Relaxed structures: P63/mmc Ti(10-10) on I4/mmm Ba3In2O6(001)

4 cells of Ti(10-10) on 3 of Ba3In2O6(001), with [1-210] along [1-10]; the film is strained by +1.2% and −4.1% in the plane and +1.5% along its normal. The learned potential PET-MAD placed the film on the substrate, for up to three pairs of terminations. DFT then relaxed up to 6 Å on each side of the interface, with the rest of the substrate held and the rest of the film rigid, and the same atoms of each slab alone.

The interface (Ba27In18O54Ti40), relaxed in r2SCAN+rVV10:
139
Lattice="4.1927 4.1927 0 -8.3855 4.1927 0 0 0 57.6" pbc="T T F"
O -2.101 2.101 7.064
O 2.092 2.101 7.064
O -2.101 6.294 7.064
Ba -4.191 4.19 7.386
Ba 0.002 4.19 7.386
Ba -4.191 8.383 7.386
In -2.096 2.098 9.123
In 2.096 2.098 9.123
In -2.096 6.29 9.123
O -0.001 2.096 9.521
O -6.29 4.193 9.524
O -2.097 4.193 9.524
O 2.096 4.193 9.524
O -4.194 6.288 9.521
O -0.001 6.288 9.521
Ba -4.194 4.191 11.332
Ba -0.001 4.191 11.332
Ba 4.192 4.191 11.332
O -4.193 2.096 13.146
O 0 2.096 13.146
O -6.289 4.193 13.146
O -2.096 4.193 13.146
O 2.096 4.193 13.146
O -4.193 6.289 13.146
In -2.096 2.096 13.54
In 2.096 2.096 13.54
In -2.096 6.289 13.54
Ba 0 0 15.284
Ba -4.193 4.193 15.284
Ba 0 4.193 15.284
O -2.096 2.096 15.622
O 2.096 2.096 15.622
O -2.096 6.289 15.622
O 0 0 17.83
O -4.193 4.193 17.83
O 0 4.193 17.83
Ba -2.096 2.096 18.168
Ba 2.096 2.096 18.168
Ba -2.096 6.289 18.168
In 0 0 19.912
In -4.193 4.193 19.912
In 0 4.193 19.912
O -4.193 2.096 20.306
O 0 2.096 20.306
O -6.289 4.193 20.306
O -2.096 4.193 20.306
O 2.096 4.193 20.306
O -4.193 6.289 20.306
Ba -2.096 2.096 22.112
Ba 2.096 2.096 22.112
Ba -2.096 6.289 22.112
O -4.193 2.096 23.918
O 0 2.096 23.918
O -6.289 4.193 23.918
O -2.096 4.193 23.918
O 2.096 4.193 23.918
O -4.193 6.289 23.918
In 0 0 24.312
In -4.193 4.193 24.312
In 0 4.193 24.312
Ba -2.096 2.096 26.057
Ba 2.096 2.096 26.057
Ba -2.096 6.289 26.057
O 0 0 26.395
O -4.193 4.193 26.395
O 0 4.193 26.395
O -2.096 2.096 28.603
O 2.096 2.096 28.603
O -2.096 6.289 28.603
Ba 0 0 28.94
Ba -4.193 4.193 28.94
Ba 0 4.193 28.94
In -2.096 2.096 30.685
In 2.096 2.096 30.685
In -2.096 6.289 30.685
O -4.193 2.096 31.079
O 0 2.096 31.079
O -6.289 4.193 31.079
O -2.096 4.193 31.079
O 2.096 4.193 31.079
O -4.193 6.289 31.079
Ba -0.015 0.016 32.768
Ba -4.177 4.183 32.767
Ba -0.005 4.188 32.782
In -2.106 2.087 34.464
In -6.227 6.23 34.53
In -2.155 6.357 34.531
O -4.2 2.105 35.123
O -0.006 2.083 35.114
O -2.117 4.192 35.09
O 2.094 4.186 35.142
O -6.285 4.201 35.409
O -4.184 6.295 35.4
Ba -0.029 4.187 36.534
Ba -4.114 4.123 36.749
Ba -0.076 0.08 36.763
O -1.915 2.201 38.447
O -5.677 5.947 38.93
O -2.354 6.82 38.932
Ti -0.926 3.186 39.745
Ti 1.266 5.378 39.697
Ti -6.126 4.289 39.816
Ti -4.013 6.371 39.811
Ti 1.707 2.771 40.395
Ti -1.339 5.817 40.403
Ti -0.34 0.598 40.865
Ti -3.508 3.771 40.86
Ti 0.165 4.27 42.315
Ti -1.944 2.165 42.38
Ti -5.131 5.37 42.389
Ti -2.933 7.361 42.393
Ti 0.669 1.645 43.227
Ti -4.54 2.708 43.232
Ti 2.792 3.763 43.233
Ti -2.461 4.774 43.225
Ti -0.888 3.218 44.934
Ti -6.129 4.266 44.934
Ti 1.209 5.314 44.934
Ti -4.032 6.362 44.934
Ti -0.364 0.598 45.792
Ti 1.733 2.694 45.792
Ti -3.508 3.742 45.792
Ti -1.412 5.838 45.792
Ti -1.945 2.166 47.482
Ti 0.151 4.263 47.482
Ti -5.09 5.311 47.482
Ti -2.993 7.407 47.482
Ti 0.677 1.644 48.31
Ti -4.564 2.692 48.31
Ti 2.774 3.741 48.31
Ti -2.467 4.789 48.31
Ti -0.907 3.197 49.934
Ti -6.148 4.245 49.934
Ti 1.189 5.294 49.934
Ti -4.051 6.342 49.934
Ti -0.381 0.584 50.758
Ti 1.715 2.681 50.758
Ti -3.526 3.729 50.758
Ti -1.429 5.825 50.758

The strained slab of P63/mmc Ti(10-10) alone (Ti40), relaxed in r2SCAN+rVV10:
40
Lattice="4.1927 4.1927 0 -8.3855 4.1927 0 0 0 24" pbc="T T F"
Ti -0.86 3.178 6.491
Ti -6.119 4.211 6.499
Ti 1.196 5.236 6.501
Ti -4.028 6.298 6.494
Ti -0.338 0.559 7.346
Ti 1.763 2.65 7.333
Ti -3.475 3.699 7.344
Ti -1.389 5.799 7.335
Ti -1.971 2.063 8.997
Ti 0.123 4.157 8.997
Ti -5.116 5.207 8.997
Ti -3.021 7.302 8.996
Ti 0.66 1.546 9.866
Ti -4.581 2.596 9.865
Ti 2.756 3.645 9.866
Ti -2.486 4.692 9.868
Ti -0.924 3.107 11.565
Ti -6.165 4.156 11.565
Ti 1.173 5.204 11.565
Ti -4.068 6.252 11.565
Ti -0.4 0.487 12.424
Ti 1.697 2.583 12.424
Ti -3.544 3.632 12.424
Ti -1.448 5.728 12.424
Ti -1.981 2.056 14.113
Ti 0.115 4.152 14.113
Ti -5.126 5.201 14.113
Ti -3.03 7.297 14.113
Ti 0.641 1.534 14.941
Ti -4.6 2.582 14.941
Ti 2.737 3.63 14.941
Ti -2.504 4.678 14.941
Ti -0.943 3.087 16.565
Ti -6.184 4.135 16.565
Ti 1.153 5.183 16.565
Ti -4.088 6.231 16.565
Ti -0.417 0.474 17.389
Ti 1.679 2.57 17.389
Ti -3.562 3.618 17.389
Ti -1.466 5.715 17.389
